Relaxed structures from a DFT study of these cases:
- a 2-atom Sb cluster on α-cristobalite SiO2(101) with 4.9 single silanols per nm²
- a single Sb adatom on α-cristobalite SiO2(101) with 4.9 single silanols per nm²
- a 3-atom Sb cluster on α-cristobalite SiO2(101) with 4.9 single silanols per nm²
- a 4-atom Sb cluster on α-cristobalite SiO2(101) with 4.9 single silanols per nm²
- a 5-atom Sb cluster on α-cristobalite SiO2(101) with 4.9 single silanols per nm²
- a 6-atom Sb cluster on α-cristobalite SiO2(101) with 4.9 single silanols per nm²

They can include metastable forms and reference structures, such as a clean host or a free molecule. Learned potentials proposed many of the starting structures, and made any amorphous part.

A slab (H16O64Sb3Si32, net moment 1 μB), relaxed in rev-vdW-DF2 with the first 40 atoms held:
115
Lattice="12.8567 0 0 -2.0524 12.6918 0 0 0 26.8" pbc="T T F"
H 7.08 2.814 2
H 3.353 5.987 2
H -0.375 9.16 2
H 8.755 12.333 2
H 1.73 0.184 2.474
H 10.859 3.357 2.474
H 7.132 6.53 2.474
H 3.405 9.703 2.474
O 5.86 1.102 3.332
O 2.133 4.275 3.332
O 11.262 7.448 3.332
O 7.535 10.621 3.332
Si 6.589 2.542 3.355
Si 2.862 5.715 3.355
Si -0.866 8.888 3.355
Si 8.264 12.061 3.355
Si 2.254 0.294 3.843
O 9.267 0.518 3.774
Si 11.383 3.467 3.843
O 5.539 3.691 3.774
Si 7.656 6.64 3.843
O 1.812 6.864 3.774
Si 3.929 9.813 3.843
O 10.941 10.037 3.774
O 0 2.816 3.898
O 9.129 5.989 3.898
O 5.402 9.162 3.898
O 1.675 12.335 3.898
Si 5.232 0.017 4.345
O 2.383 1.84 4.29
Si 1.505 3.19 4.345
O 11.512 5.013 4.29
Si 10.634 6.363 4.345
O 7.785 8.186 4.29
Si 6.907 9.536 4.345
O 4.058 11.359 4.29
O 7.806 2.578 4.414
O 4.078 5.75 4.414
O 0.351 8.923 4.414
O 9.48 12.096 4.414
Si 9.106 1.714 4.872
O 10.414 2.676 4.89
Si 5.379 4.888 4.871
O 6.688 5.849 4.891
Si 1.652 8.06 4.872
O 2.96 9.023 4.891
Si 10.783 11.236 4.868
O -0.766 12.197 4.89
O 5.247 0.667 5.835
O 1.535 3.844 5.831
O 10.623 7.007 5.842
O 6.927 10.183 5.835
O 8.912 1.112 6.37
O 5.174 4.3 6.374
O 1.453 7.472 6.376
O 10.6 10.65 6.373
Si 4.579 0.433 7.291
O 0.052 2.186 7.253
Si 0.844 3.609 7.274
O 9.194 5.362 7.335
Si 9.973 6.792 7.315
O 5.464 8.511 7.27
Si 6.245 9.941 7.283
O 1.756 11.688 7.288
O 3.542 1.638 7.628
O -0.184 4.824 7.593
O 5.21 11.154 7.606
O 8.959 8.013 7.671
Si 9.411 1.329 7.91
Si 5.682 4.505 7.912
Si 1.958 7.671 7.916
Si -1.759 10.885 7.907
O 7.145 3.845 8.139
O 10.884 0.69 8.157
O 3.43 7.031 8.15
O -0.297 10.23 8.177
O 9.561 2.904 8.263
O 5.842 6.078 8.284
O 2.109 9.246 8.288
O -1.593 12.462 8.264
O 5.745 0.48 8.429
Si 12.427 1.125 8.401
O 1.998 3.643 8.424
Si 8.686 4.265 8.44
O 11.163 6.84 8.429
Si 4.976 7.446 8.413
O 7.395 9.987 8.432
Si 1.257 10.621 8.421
Si 3.321 2.769 8.785
Si -0.395 5.927 8.778
Si 8.74 9.156 8.82
Si 5.005 12.272 8.777
O 8.355 0.555 8.884
O 4.615 3.749 8.885
O 0.906 6.9 8.892
O 10.022 10.157 8.884
O -0.215 1.802 9.882
O 5.181 8.119 9.895
O 1.484 11.277 9.914
O 8.837 4.854 9.952
H 0.7 1.755 10.227
O 2.938 2.067 10.22
O -0.765 5.178 10.19
H 2.41 11.252 10.235
O 4.619 11.544 10.199
H -0.396 4.288 10.339
H 9.747 4.955 10.288
H 6.066 8.007 10.291
O 8.402 8.526 10.289
H 5.061 10.701 10.405
H 3.465 1.301 10.504
H 9.146 8.255 10.866
Sb -1.052 8.304 12.034
Sb -1.021 11.063 11.976
Sb -0.406 9.903 14.322

A slab (H16O64Sb4Si32), relaxed in r2SCAN+rVV10 with the first 40 atoms held:
116
Lattice="12.8567 0 0 -2.0524 12.6918 0 0 0 26.8" pbc="T T F"
H 7.08 2.814 2
H 3.353 5.987 2
H -0.375 9.16 2
H 8.755 12.333 2
H 1.73 0.184 2.474
H 10.859 3.357 2.474
H 7.132 6.53 2.474
H 3.405 9.703 2.474
O 5.86 1.102 3.332
O 2.133 4.275 3.332
O 11.262 7.448 3.332
O 7.535 10.621 3.332
Si 6.589 2.542 3.355
Si 2.862 5.715 3.355
Si -0.866 8.888 3.355
Si 8.264 12.061 3.355
Si 2.254 0.294 3.843
O 9.267 0.518 3.774
Si 11.383 3.467 3.843
O 5.539 3.691 3.774
Si 7.656 6.64 3.843
O 1.812 6.864 3.774
Si 3.929 9.813 3.843
O 10.941 10.037 3.774
O 0 2.816 3.898
O 9.129 5.989 3.898
O 5.402 9.162 3.898
O 1.675 12.335 3.898
Si 5.232 0.017 4.345
O 2.383 1.84 4.29
Si 1.505 3.19 4.345
O 11.512 5.013 4.29
Si 10.634 6.363 4.345
O 7.785 8.186 4.29
Si 6.907 9.536 4.345
O 4.058 11.359 4.29
O 7.806 2.578 4.414
O 4.078 5.75 4.414
O 0.351 8.923 4.414
O 9.48 12.096 4.414
Si 10.775 11.238 4.849
Si 9.107 1.72 4.852
O 10.409 2.676 4.864
Si 5.377 4.892 4.855
O 6.68 5.847 4.864
Si 1.649 8.065 4.854
O 2.953 9.019 4.866
O -0.773 12.188 4.867
O 5.261 0.631 5.837
O 1.544 3.829 5.824
O 10.667 7.005 5.824
O 6.918 10.171 5.828
O 10.534 10.666 6.339
O 8.93 1.153 6.353
O 5.186 4.327 6.357
O 1.443 7.501 6.355
O 0.122 2.124 7.223
O 9.199 5.334 7.214
Si 4.619 0.391 7.296
Si 0.879 3.555 7.261
Si 9.993 6.744 7.261
O 5.472 8.512 7.262
Si 6.261 9.929 7.28
O 1.759 11.676 7.286
O 3.606 1.608 7.62
O -0.163 4.745 7.59
O 8.977 7.948 7.604
O 5.252 11.139 7.63
Si 9.415 1.369 7.884
Si 5.666 4.531 7.893
Si 1.917 7.681 7.893
Si 11.05 10.841 7.861
O -0.341 10.188 8.01
O 10.888 0.754 8.123
O 7.141 3.92 8.123
O 3.394 7.074 8.11
O 9.536 2.937 8.261
O 5.778 6.096 8.281
O 2.019 9.238 8.321
O -1.66 12.397 8.274
O 5.774 0.399 8.424
Si 12.44 1.1 8.368
O 2.032 3.586 8.396
Si 8.686 4.303 8.363
O 11.15 6.738 8.394
Si 4.932 7.467 8.383
O 7.434 9.932 8.393
Si 1.177 10.618 8.363
Si -0.39 5.864 8.739
O 8.363 0.606 8.834
Si 3.361 2.734 8.759
O 4.622 3.743 8.844
O 0.881 6.861 8.831
Si 8.746 9.065 8.755
O 10.02 10.062 8.838
Si 5.07 12.263 8.793
O -0.184 1.8 9.824
O 8.899 5.009 9.819
O 1.324 11.364 9.804
O 5.075 8.146 9.857
H 0.718 1.745 10.17
O 3.013 2.02 10.181
H 9.79 4.935 10.188
O -0.723 5.117 10.15
H 5.969 8.216 10.217
O 8.429 8.344 10.179
H -0.39 4.217 10.255
H 8.732 7.436 10.293
H 4.606 10.694 10.309
O 4.968 11.583 10.254
H 3.459 1.188 10.374
H 1.107 10.823 10.577
Sb -0.983 9.156 11.808
Sb 1.738 8.348 12.092
Sb -0.334 6.764 13.139
Sb 0.28 9.245 14.344

A slab (H16O64Sb4Si32), relaxed in r2SCAN+rVV10 with the first 40 atoms held:
116
Lattice="12.8567 0 0 -2.0524 12.6918 0 0 0 26.8" pbc="T T F"
H 7.08 2.814 2
H 3.353 5.987 2
H -0.375 9.16 2
H 8.755 12.333 2
H 1.73 0.184 2.474
H 10.859 3.357 2.474
H 7.132 6.53 2.474
H 3.405 9.703 2.474
O 5.86 1.102 3.332
O 2.133 4.275 3.332
O 11.262 7.448 3.332
O 7.535 10.621 3.332
Si 6.589 2.542 3.355
Si 2.862 5.715 3.355
Si -0.866 8.888 3.355
Si 8.264 12.061 3.355
Si 2.254 0.294 3.843
O 9.267 0.518 3.774
Si 11.383 3.467 3.843
O 5.539 3.691 3.774
Si 7.656 6.64 3.843
O 1.812 6.864 3.774
Si 3.929 9.813 3.843
O 10.941 10.037 3.774
O 0 2.816 3.898
O 9.129 5.989 3.898
O 5.402 9.162 3.898
O 1.675 12.335 3.898
Si 5.232 0.017 4.345
O 2.383 1.84 4.29
Si 1.505 3.19 4.345
O 11.512 5.013 4.29
Si 10.634 6.363 4.345
O 7.785 8.186 4.29
Si 6.907 9.536 4.345
O 4.058 11.359 4.29
O 7.806 2.578 4.414
O 4.078 5.75 4.414
O 0.351 8.923 4.414
O 9.48 12.096 4.414
Si 9.105 1.719 4.854
O 10.407 2.675 4.864
Si 5.378 4.893 4.854
O 6.68 5.848 4.863
Si 1.651 8.066 4.852
O 2.953 9.02 4.864
Si 10.78 11.238 4.854
O -0.775 12.194 4.863
O 5.254 0.658 5.822
O 1.516 3.829 5.826
O 10.647 7 5.826
O 6.923 10.18 5.823
O 8.915 1.145 6.353
O 5.19 4.327 6.356
O 1.455 7.498 6.352
O 10.589 10.664 6.352
O 0.039 2.185 7.248
O 5.458 8.519 7.23
O 1.722 11.696 7.229
Si 4.564 0.419 7.255
Si 0.836 3.595 7.266
O 9.175 5.356 7.254
Si 9.967 6.769 7.266
Si 6.241 9.939 7.26
O 3.545 1.631 7.569
O -0.169 4.815 7.598
O 8.957 7.986 7.591
O 5.223 11.149 7.587
Si 9.372 1.36 7.893
Si 5.645 4.534 7.898
Si 1.92 7.718 7.888
Si 11.049 10.884 7.891
O 3.391 7.111 8.143
O 10.843 0.755 8.157
O 7.116 3.935 8.166
O -0.336 10.279 8.152
O 9.486 2.928 8.261
O 5.753 6.101 8.28
O 2.038 9.283 8.264
O -1.691 12.452 8.255
O 5.717 0.438 8.391
Si 12.39 1.139 8.387
O 1.996 3.61 8.396
Si 8.666 4.31 8.392
O 11.126 6.791 8.396
Si 4.939 7.49 8.379
O 7.398 9.962 8.391
Si 1.21 10.663 8.378
Si 3.316 2.736 8.733
Si -0.405 5.934 8.747
Si 8.721 9.102 8.745
Si 4.989 12.267 8.74
O 8.31 0.575 8.829
O 4.589 3.729 8.822
O 0.864 6.936 8.832
O 9.991 10.102 8.833
O 5.166 8.206 9.826
O 1.447 11.359 9.834
O -0.23 1.813 9.85
O 8.904 4.984 9.857
O 2.968 1.985 10.136
H 0.675 1.77 10.189
H 9.808 4.931 10.198
O -0.751 5.225 10.17
H 6.048 8.107 10.21
O 8.371 8.38 10.161
H 2.349 11.302 10.179
O 4.637 11.539 10.153
H 3.35 1.112 10.285
H 5.03 10.677 10.326
H -0.3 4.404 10.393
H 8.791 7.535 10.355
Sb 2.961 5.896 11.68
Sb 5.556 4.873 12.094
Sb 3.344 3.646 13.341
Sb 4.207 6.189 14.201

A slab (H16O64Sb4Si32), relaxed in PBEsol with the first 40 atoms held:
116
Lattice="12.8567 0 0 -2.0524 12.6918 0 0 0 26.8" pbc="T T F"
H 7.08 2.814 2
H 3.353 5.987 2
H -0.375 9.16 2
H 8.755 12.333 2
H 1.73 0.184 2.474
H 10.859 3.357 2.474
H 7.132 6.53 2.474
H 3.405 9.703 2.474
O 5.86 1.102 3.332
O 2.133 4.275 3.332
O 11.262 7.448 3.332
O 7.535 10.621 3.332
Si 6.589 2.542 3.355
Si 2.862 5.715 3.355
Si -0.866 8.888 3.355
Si 8.264 12.061 3.355
Si 2.254 0.294 3.843
O 9.267 0.518 3.774
Si 11.383 3.467 3.843
O 5.539 3.691 3.774
Si 7.656 6.64 3.843
O 1.812 6.864 3.774
Si 3.929 9.813 3.843
O 10.941 10.037 3.774
O 0 2.816 3.898
O 9.129 5.989 3.898
O 5.402 9.162 3.898
O 1.675 12.335 3.898
Si 5.232 0.017 4.345
O 2.383 1.84 4.29
Si 1.505 3.19 4.345
O 11.512 5.013 4.29
Si 10.634 6.363 4.345
O 7.785 8.186 4.29
Si 6.907 9.536 4.345
O 4.058 11.359 4.29
O 7.806 2.578 4.414
O 4.078 5.75 4.414
O 0.351 8.923 4.414
O 9.48 12.096 4.414
Si 9.111 1.72 4.868
O 10.415 2.679 4.879
Si 5.38 4.891 4.871
O 6.686 5.848 4.88
Si 1.652 8.066 4.873
O 2.96 9.02 4.881
Si 10.776 11.237 4.863
O -0.767 12.187 4.883
O 1.535 3.83 5.832
O 10.671 7.005 5.83
O 6.927 10.167 5.836
O 5.267 0.616 5.852
O 8.941 1.172 6.386
O 5.188 4.342 6.391
O 1.454 7.539 6.401
O 10.512 10.679 6.364
O 0.106 2.119 7.246
O 9.172 5.333 7.218
Si 4.611 0.382 7.312
Si 0.866 3.557 7.275
Si 9.974 6.746 7.262
O 5.443 8.512 7.261
Si 6.245 9.929 7.281
O 1.725 11.675 7.314
O 3.599 1.618 7.605
O -0.182 4.753 7.602
O 8.95 7.958 7.581
O 5.24 11.154 7.608
Si 9.392 1.393 7.937
Si 5.636 4.548 7.946
Si 11.006 10.847 7.903
Si 1.888 7.722 7.962
O -0.382 10.188 8.055
O 10.867 0.791 8.227
O 7.117 3.954 8.22
O 3.369 7.131 8.23
O 9.505 2.961 8.336
O -1.698 12.4 8.34
Si 12.432 1.128 8.434
O 2.024 3.607 8.411
Si 8.67 4.344 8.419
O 5.736 6.114 8.353
O 11.124 6.757 8.41
Si 4.923 7.513 8.444
O 1.969 9.272 8.44
O 7.405 9.94 8.419
Si 1.124 10.659 8.431
O 5.751 0.395 8.464
Si 3.337 2.717 8.773
Si -0.421 5.867 8.762
Si 8.71 9.044 8.768
Si 5.05 12.242 8.813
O 8.332 0.61 8.873
O 4.597 3.735 8.897
O 0.849 6.87 8.883
O 9.985 10.047 8.889
O -0.128 1.854 9.875
O 8.939 5.101 9.852
O 5.172 8.238 9.895
O 1.226 11.465 9.851
H 0.82 1.841 10.141
H 3.255 1.025 10.246
O 2.937 1.948 10.165
O -0.801 5.107 10.168
H 9.873 5.055 10.153
H 8.618 7.323 10.21
H 6.108 8.234 10.192
O 8.351 8.264 10.163
H 4.867 10.526 10.234
O 4.923 11.501 10.249
H -0.495 4.182 10.25
H 1.029 10.933 10.66
Sb -0.967 9.655 12.256
Sb 1.796 8.997 12.564
Sb -0.194 7.076 13.06
Sb 0.134 9.271 14.819

A slab (H16O64Sb4Si32), relaxed in rev-vdW-DF2 with the first 40 atoms held:
116
Lattice="12.8567 0 0 -2.0524 12.6918 0 0 0 26.8" pbc="T T F"
H 7.08 2.814 2
H 3.353 5.987 2
H -0.375 9.16 2
H 8.755 12.333 2
H 1.73 0.184 2.474
H 10.859 3.357 2.474
H 7.132 6.53 2.474
H 3.405 9.703 2.474
O 5.86 1.102 3.332
O 2.133 4.275 3.332
O 11.262 7.448 3.332
O 7.535 10.621 3.332
Si 6.589 2.542 3.355
Si 2.862 5.715 3.355
Si -0.866 8.888 3.355
Si 8.264 12.061 3.355
Si 2.254 0.294 3.843
O 9.267 0.518 3.774
Si 11.383 3.467 3.843
O 5.539 3.691 3.774
Si 7.656 6.64 3.843
O 1.812 6.864 3.774
Si 3.929 9.813 3.843
O 10.941 10.037 3.774
O 0 2.816 3.898
O 9.129 5.989 3.898
O 5.402 9.162 3.898
O 1.675 12.335 3.898
Si 5.232 0.017 4.345
O 2.383 1.84 4.29
Si 1.505 3.19 4.345
O 11.512 5.013 4.29
Si 10.634 6.363 4.345
O 7.785 8.186 4.29
Si 6.907 9.536 4.345
O 4.058 11.359 4.29
O 7.806 2.578 4.414
O 4.078 5.75 4.414
O 0.351 8.923 4.414
O 9.48 12.096 4.414
Si 9.108 1.717 4.871
O 10.417 2.677 4.89
Si 5.378 4.888 4.875
O 6.688 5.848 4.89
Si 1.65 8.061 4.874
O 2.961 9.02 4.892
Si 10.776 11.234 4.869
O -0.765 12.188 4.893
O 5.264 0.635 5.849
O 1.545 3.835 5.834
O 10.671 7.012 5.834
O 6.918 10.177 5.839
O 8.921 1.145 6.381
O 5.177 4.316 6.386
O 1.433 7.49 6.383
O 10.52 10.659 6.367
O 0.131 2.104 7.245
O 9.205 5.317 7.234
Si 4.616 0.388 7.315
Si 0.876 3.554 7.279
Si 9.99 6.744 7.277
O 5.478 8.496 7.286
Si 6.258 9.93 7.298
O 1.763 11.658 7.308
O 3.582 1.604 7.634
O -0.189 4.739 7.606
O 8.952 7.945 7.615
O 5.228 11.135 7.649
Si 9.423 1.353 7.921
Si 5.674 4.511 7.93
Si 1.923 7.66 7.93
Si 11.055 10.819 7.897
O -0.333 10.141 8.027
O 3.403 7.031 8.137
O 10.898 0.713 8.152
O 7.152 3.877 8.153
O 9.572 2.925 8.312
O 5.811 6.08 8.333
O -1.629 12.378 8.328
Si 12.452 1.084 8.409
O 2.03 3.609 8.426
Si 8.698 4.29 8.403
O 11.146 6.76 8.426
Si 4.942 7.451 8.425
O 2.048 9.221 8.376
O 7.433 9.957 8.424
Si 1.183 10.601 8.401
O 5.766 0.416 8.463
Si 3.348 2.724 8.795
Si -0.404 5.854 8.777
Si 8.732 9.055 8.791
Si 5.06 12.255 8.834
O 8.367 0.596 8.886
O 4.628 3.723 8.899
O 0.886 6.842 8.888
O 10.029 10.038 8.894
O -0.182 1.803 9.872
O 8.902 5.015 9.866
O 5.075 8.141 9.908
O 1.305 11.359 9.851
H 0.734 1.758 10.215
O 2.971 1.994 10.216
H 9.808 4.95 10.229
O -0.765 5.093 10.189
O 8.386 8.313 10.211
H -0.458 4.17 10.274
H 8.664 7.382 10.302
H 5.981 8.203 10.269
H 4.61 10.653 10.341
O 4.946 11.563 10.301
H 3.389 1.131 10.389
H 1.092 10.8 10.629
Sb -0.991 9.221 11.953
Sb 1.762 8.413 12.225
Sb -0.321 6.791 13.254
Sb 0.286 9.28 14.504

A slab (H16O64Sb5Si32, net moment 1 μB), relaxed in r2SCAN+rVV10 with the first 40 atoms held:
117
Lattice="12.8567 0 0 -2.0524 12.6918 0 0 0 26.8" pbc="T T F"
H 7.08 2.814 2
H 3.353 5.987 2
H -0.375 9.16 2
H 8.755 12.333 2
H 1.73 0.184 2.474
H 10.859 3.357 2.474
H 7.132 6.53 2.474
H 3.405 9.703 2.474
O 5.86 1.102 3.332
O 2.133 4.275 3.332
O 11.262 7.448 3.332
O 7.535 10.621 3.332
Si 6.589 2.542 3.355
Si 2.862 5.715 3.355
Si -0.866 8.888 3.355
Si 8.264 12.061 3.355
Si 2.254 0.294 3.843
O 9.267 0.518 3.774
Si 11.383 3.467 3.843
O 5.539 3.691 3.774
Si 7.656 6.64 3.843
O 1.812 6.864 3.774
Si 3.929 9.813 3.843
O 10.941 10.037 3.774
O 0 2.816 3.898
O 9.129 5.989 3.898
O 5.402 9.162 3.898
O 1.675 12.335 3.898
Si 5.232 0.017 4.345
O 2.383 1.84 4.29
Si 1.505 3.19 4.345
O 11.512 5.013 4.29
Si 10.634 6.363 4.345
O 7.785 8.186 4.29
Si 6.907 9.536 4.345
O 4.058 11.359 4.29
O 7.806 2.578 4.414
O 4.078 5.75 4.414
O 0.351 8.923 4.414
O 9.48 12.096 4.414
Si 9.101 1.72 4.846
Si 5.38 4.893 4.847
O 10.409 2.669 4.866
O 6.679 5.852 4.863
Si 1.649 8.062 4.852
O 2.951 9.02 4.865
Si 10.781 11.24 4.855
O -0.774 12.195 4.865
O 5.236 0.641 5.835
O 1.537 3.81 5.835
O 10.678 7.015 5.818
O 6.912 10.176 5.829
O 8.861 1.149 6.336
O 5.216 4.298 6.337
O 1.453 7.458 6.337
O 10.603 10.685 6.364
O 9.254 5.315 7.208
Si 4.589 0.43 7.297
O 0.103 2.155 7.28
Si 0.89 3.57 7.291
Si 10.014 6.743 7.255
O 5.438 8.55 7.264
Si 6.252 9.946 7.282
O 1.742 11.711 7.32
O 3.602 1.66 7.64
O -0.133 4.779 7.613
O 8.966 7.926 7.587
O 5.272 11.173 7.652
Si 9.409 1.344 7.844
Si 5.722 4.545 7.855
Si 1.951 7.67 7.864
Si 11.076 10.865 7.904
O 10.865 0.67 7.974
O 7.187 3.918 8.111
O 3.418 7.039 8.092
O 9.575 2.903 8.232
O 5.848 6.119 8.182
O 2.077 9.242 8.2
O -0.311 10.253 8.152
Si 8.738 4.279 8.35
O 5.764 0.45 8.411
Si 12.373 1.104 8.364
O 2.044 3.601 8.424
O 11.166 6.771 8.39
Si 4.952 7.453 8.362
O 7.43 9.922 8.394
Si 1.242 10.608 8.403
O -1.694 12.417 8.351
Si 8.746 9.05 8.729
O 8.378 0.607 8.847
Si 3.4 2.797 8.783
O 4.668 3.803 8.823
Si -0.367 5.909 8.753
O 0.901 6.909 8.834
O 10.023 10.039 8.821
Si 5.046 12.313 8.784
O 12.473 1.877 9.79
O 8.967 4.967 9.812
O 5.12 8.052 9.861
O 1.46 11.167 9.914
H 9.873 4.925 10.151
O -0.72 5.194 10.173
H 6.017 8.1 10.212
O 8.44 8.328 10.161
H 2.369 11.177 10.241
O 4.713 11.677 10.242
O 3.176 2.156 10.255
H 8.762 7.425 10.274
H -0.298 4.346 10.351
H 12.472 1.35 10.601
H 3.936 1.75 10.678
H 5.424 11.242 10.724
Sb 8.359 11.556 11.819
Sb 10.745 10.062 12.085
Sb -0.604 12.495 12.283
Sb 11.807 0.75 13.415
Sb -1.624 11.324 14.624

A slab (H16O64Sb5Si32, net moment 1 μB), relaxed in r2SCAN+rVV10 with the first 40 atoms held:
117
Lattice="12.8567 0 0 -2.0524 12.6918 0 0 0 26.8" pbc="T T F"
H 7.08 2.814 2
H 3.353 5.987 2
H -0.375 9.16 2
H 8.755 12.333 2
H 1.73 0.184 2.474
H 10.859 3.357 2.474
H 7.132 6.53 2.474
H 3.405 9.703 2.474
O 5.86 1.102 3.332
O 2.133 4.275 3.332
O 11.262 7.448 3.332
O 7.535 10.621 3.332
Si 6.589 2.542 3.355
Si 2.862 5.715 3.355
Si -0.866 8.888 3.355
Si 8.264 12.061 3.355
Si 2.254 0.294 3.843
O 9.267 0.518 3.774
Si 11.383 3.467 3.843
O 5.539 3.691 3.774
Si 7.656 6.64 3.843
O 1.812 6.864 3.774
Si 3.929 9.813 3.843
O 10.941 10.037 3.774
O 0 2.816 3.898
O 9.129 5.989 3.898
O 5.402 9.162 3.898
O 1.675 12.335 3.898
Si 5.232 0.017 4.345
O 2.383 1.84 4.29
Si 1.505 3.19 4.345
O 11.512 5.013 4.29
Si 10.634 6.363 4.345
O 7.785 8.186 4.29
Si 6.907 9.536 4.345
O 4.058 11.359 4.29
O 7.806 2.578 4.414
O 4.078 5.75 4.414
O 0.351 8.923 4.414
O 9.48 12.096 4.414
Si 1.646 8.065 4.849
Si 9.105 1.719 4.856
O 10.408 2.674 4.864
Si 5.377 4.894 4.853
O 6.681 5.846 4.865
O 2.954 9.015 4.866
Si 10.781 11.239 4.852
O -0.774 12.196 4.862
O 5.262 0.651 5.827
O 1.532 3.831 5.824
O 10.644 6.996 5.827
O 6.945 10.159 5.831
O 1.407 7.492 6.339
O 8.912 1.154 6.359
O 5.176 4.341 6.36
O 10.608 10.669 6.352
O 0.065 2.157 7.217
O 5.487 8.491 7.237
O 1.786 11.642 7.235
Si 4.604 0.377 7.269
Si 0.856 3.568 7.259
O 9.21 5.328 7.265
Si 9.986 6.752 7.276
Si 6.291 9.901 7.28
O 3.569 1.57 7.611
O -0.161 4.771 7.607
O 8.969 7.954 7.622
O 5.269 11.111 7.605
Si 9.385 1.348 7.899
Si 5.645 4.527 7.898
Si 1.919 7.667 7.862
Si 11.083 10.883 7.886
O 3.388 7.02 8.014
O 10.862 0.747 8.132
O 7.118 3.92 8.129
O -0.302 10.27 8.137
O 9.486 2.911 8.298
O 5.742 6.081 8.34
Si 4.906 7.465 8.346
O 2.06 9.221 8.278
O -1.655 12.45 8.263
O 5.762 0.4 8.399
Si 12.408 1.127 8.367
O 2.015 3.565 8.389
Si 8.662 4.294 8.394
O 11.161 6.77 8.387
O 7.438 9.906 8.415
Si 1.25 10.616 8.379
Si 3.336 2.701 8.745
O 8.345 0.544 8.843
O 4.6 3.708 8.829
Si -0.392 5.894 8.751
O 0.892 6.879 8.837
Si 8.786 9.08 8.783
O 10.025 10.116 8.827
Si 5.032 12.226 8.756
O 5.067 8.279 9.744
O -0.23 1.832 9.822
O 1.489 11.305 9.838
O 8.825 4.982 9.863
H 0.666 1.776 10.182
O 3.008 1.995 10.176
H 9.726 5.041 10.209
O -0.73 5.184 10.176
O 8.68 8.39 10.241
H 2.396 11.257 10.174
O 4.692 11.486 10.167
H 3.365 1.112 10.327
H -0.395 4.291 10.32
H 8.378 7.477 10.277
H 5.046 10.595 10.281
H 4.895 7.819 10.578
Sb 2.769 5.498 11.618
Sb 5.456 4.94 12.06
Sb 2.196 8.029 12.273
Sb 6.592 7.103 13.135
Sb 4.447 8.72 13.628

A slab (H16O64Sb5Si32, net moment 1 μB), relaxed in r2SCAN+rVV10 with the first 40 atoms held:
117
Lattice="12.8567 0 0 -2.0524 12.6918 0 0 0 26.8" pbc="T T F"
H 7.08 2.814 2
H 3.353 5.987 2
H -0.375 9.16 2
H 8.755 12.333 2
H 1.73 0.184 2.474
H 10.859 3.357 2.474
H 7.132 6.53 2.474
H 3.405 9.703 2.474
O 5.86 1.102 3.332
O 2.133 4.275 3.332
O 11.262 7.448 3.332
O 7.535 10.621 3.332
Si 6.589 2.542 3.355
Si 2.862 5.715 3.355
Si -0.866 8.888 3.355
Si 8.264 12.061 3.355
Si 2.254 0.294 3.843
O 9.267 0.518 3.774
Si 11.383 3.467 3.843
O 5.539 3.691 3.774
Si 7.656 6.64 3.843
O 1.812 6.864 3.774
Si 3.929 9.813 3.843
O 10.941 10.037 3.774
O 0 2.816 3.898
O 9.129 5.989 3.898
O 5.402 9.162 3.898
O 1.675 12.335 3.898
Si 5.232 0.017 4.345
O 2.383 1.84 4.29
Si 1.505 3.19 4.345
O 11.512 5.013 4.29
Si 10.634 6.363 4.345
O 7.785 8.186 4.29
Si 6.907 9.536 4.345
O 4.058 11.359 4.29
O 7.806 2.578 4.414
O 4.078 5.75 4.414
O 0.351 8.923 4.414
O 9.48 12.096 4.414
Si 9.105 1.72 4.852
O 10.408 2.674 4.864
Si 5.377 4.891 4.853
O 6.679 5.848 4.864
Si 1.651 8.065 4.857
O 2.953 9.021 4.864
Si 10.78 11.24 4.856
O -0.773 12.193 4.864
O 5.239 0.661 5.823
O 1.549 3.832 5.818
O 10.641 7.002 5.827
O 6.917 10.179 5.824
O 5.181 4.308 6.346
O 8.909 1.147 6.35
O 1.467 7.499 6.361
O 10.59 10.689 6.364
O 0.053 2.179 7.212
Si 0.845 3.593 7.241
O 5.444 8.533 7.242
O 1.741 11.69 7.248
Si 4.566 0.424 7.265
O 9.158 5.369 7.257
Si 9.964 6.774 7.269
Si 6.237 9.947 7.265
O -0.176 4.811 7.521
O 3.541 1.628 7.6
O 8.97 8 7.605
O 5.226 11.161 7.601
Si 9.374 1.371 7.886
Si 5.641 4.527 7.884
Si 1.914 7.699 7.908
Si 11.049 10.907 7.904
O 10.847 0.768 8.137
O 7.109 3.917 8.145
O 9.493 2.94 8.249
O 5.762 6.097 8.235
O 3.392 7.114 8.18
O -0.339 10.298 8.163
O 2.01 9.265 8.296
O -1.69 12.472 8.29
O 5.73 0.46 8.387
Si 12.39 1.161 8.37
O 1.983 3.615 8.39
Si 8.652 4.311 8.386
O 11.13 6.779 8.393
Si 4.948 7.481 8.379
O 7.396 9.966 8.394
Si 1.21 10.664 8.395
Si 3.308 2.754 8.747
Si -0.412 5.89 8.708
Si 4.996 12.287 8.748
O 8.323 0.588 8.834
O 4.577 3.753 8.827
O 0.859 6.883 8.83
Si 8.726 9.119 8.752
O 9.989 10.123 8.844
O -0.254 1.901 9.812
O 5.219 8.149 9.841
O 1.446 11.37 9.847
O 8.871 4.974 9.856
H -0.488 4.137 10.11
O -0.773 5.061 10.068
H 0.633 1.837 10.195
O 2.96 2.038 10.167
H 9.768 4.916 10.21
H 6.132 8.109 10.163
O 8.366 8.409 10.173
H 2.346 11.316 10.199
O 4.631 11.588 10.17
H 3.341 1.17 10.34
H 8.84 7.609 10.421
H 5.038 10.747 10.401
Sb 2.541 8.651 11.983
Sb 3.34 6.026 12.1
Sb -0.171 8.828 12.273
Sb 1.225 4.638 12.911
Sb -0.964 6.394 13.037
